Relaxed surfaces of SiO2 (Pm)

Miller indices refer to the conventional cell with roughly a = 5.0 Å, b = 16.5 Å, c = 5.0 Å, beta = 119.2°. A slab's termination, or an adsorbate's site, needn't be the most stable one. Unless it was free, the lattice is the bulk crystal's, which may come from another functional.

A (010) slab (32 O and 16 Si atoms), relaxed in r2SCAN:
48
Lattice="5.0579 0 0 -0.0093 8.6347 0 0 0 30.3096" pbc="T T F"
O 2.752 2.242 7.222
O 2.711 8.278 8.307
Si 2.475 1.324 8.406
Si 4.914 5.274 9.045
O 3.459 5.823 8.993
O 0.945 1.26 9.075
O 0.98 6.353 9.077
O 0.109 3.766 9.2
Si 2.444 7.091 9.296
O 3.434 1.705 9.743
Si 4.945 2.198 9.78
O 2.599 7.434 10.855
O 0.277 2.365 11.346
O 0.181 4.704 12.496
Si 2.437 7.589 12.453
Si 0.034 3.097 12.737
O 2.695 0.47 12.92
O 0.929 7.19 12.857
O 3.478 6.582 13.175
O 3.632 2.866 13.376
Si 4.986 6.043 13.379
Si 2.544 1.779 13.848
O 1.106 2.499 13.779
O 0.226 5.673 14.918
O 2.759 1.355 15.392
Si 0.011 6.097 16.462
O 3.631 6.816 16.53
Si 2.461 1.725 16.93
O 1.098 7.184 16.934
O 0.954 2.264 17.135
O 0.162 4.788 17.389
O 3.463 2.872 17.453
Si 2.558 7.415 17.573
O 2.715 0.386 17.813
Si 4.971 3.271 17.856
O 2.802 6.682 18.963
O 0.075 3.116 19.454
Si 2.411 6.515 20.529
O 0.9 6.023 20.567
Si 4.978 2.774 21.014
O 2.633 8.084 21.11
O 3.513 2.036 21.233
O 3.47 5.577 21.234
Si 2.39 0.957 21.265
O 0.935 1.506 21.316
Si 4.999 5.641 21.904
O 0.187 3.96 22.003
O 0.219 6.56 23.088

A (031) slab (64 O and 32 Si atoms), relaxed in r2SCAN with the first 35 atoms held:
96
Lattice="5.0059 0 0 -2.3321 21.1299 0 0 0 27.2059" pbc="T T F"
Si 2.235 3.741 11.33
O 0.791 9.276 11.347
Si -0.211 10.525 11.535
O 3.293 9.946 11.621
O 2.572 7.392 11.761
O -0.921 14.837 11.751
O 1.585 15.761 11.789
O 2.362 2.294 12.008
O 3.971 0.246 12.149
O 2.56 4.865 12.44
Si -2.09 20.414 12.371
Si 2.878 15.378 12.673
Si 2.764 1.016 12.89
O 0.114 11.342 12.886
Si 2.303 6.366 12.972
O 1.471 0.068 13.056
O 2.48 19.192 13.326
O -1.61 16.702 13.434
O 0.791 6.551 13.496
O 2.476 14.223 13.71
O 3.293 6.661 14.212
Si 2.916 17.979 14.293
O 3.282 1.448 14.354
Si -0.143 11.511 14.47
Si -0.211 6.443 14.755
O 3.351 11.977 14.772
O 0.847 12.647 15.046
Si 2.349 13.227 14.96
O 0.126 10.094 15.186
O 1.639 17.538 15.176
O -0.861 18.463 15.214
O -0.084 4.995 15.433
O 1.525 2.947 15.574
Si 2.802 1.986 15.796
O 0.114 7.567 15.864
Si 0.055 6.467 7.396
O 3.631 7.325 7.427
O 2.893 9.942 7.386
O 2.933 1.334 7.549
O 0.799 16.999 7.577
O 1.065 7.811 7.694
Si 2.546 8.335 7.973
Si 3.04 11.376 8.012
O -0.68 12.299 7.974
Si 4.273 1.263 8.253
O 1.799 12.085 8.631
O 0.038 2.629 8.694
O -0.008 5.393 8.662
O -1.001 18.763 8.652
Si 0.326 17.818 8.825
O -2.298 21.098 8.754
Si 0.376 12.648 9.24
Si -2.133 19.591 9.414
Si -0.244 4.001 9.506
O 2.683 8.696 9.53
O 1.463 18.826 9.468
O 0.561 14.103 9.805
O -0.097 16.733 10.046
O 3.252 3.956 10.089
O -0.15 11.53 10.272
O 0.743 4.022 10.792
Si 0.299 15.433 10.85
O -1.625 19.877 10.935
Si 2.309 8.802 11.083
Si 0.377 18.007 16.18
Si 0.329 3.724 16.252
O 2.75 13.926 16.33
Si -0.256 9.042 16.365
O 4.009 2.87 16.492
O 2.469 0.745 16.684
O 3.196 8.937 16.815
O 0.005 16.681 17.014
O 0.56 19.327 17.166
O 0.705 9.213 17.649
O 0.87 4.443 17.719
Si 2.502 13.996 17.94
Si 0.192 20.755 17.883
Si 2.186 8.714 18.069
O 1.004 14.481 18.176
Si 0.007 15.77 18.403
O 2.111 7.045 18.454
O 2.667 12.417 18.499
O -1.436 15.007 18.538
O -1.262 20.98 18.544
Si 1.965 5.466 18.808
O 3.614 0.135 18.936
O 3.405 4.73 18.914
Si -0.135 3.989 19.135
O -0.065 2.433 19.167
O 2.634 9.787 19.19
Si 1.977 11.296 19.422
Si 0.025 0.648 19.531
O 0.394 16.692 19.624
O 0.884 5.019 19.952
O 0.738 11.44 20.275
O 0.334 0.65 21.05
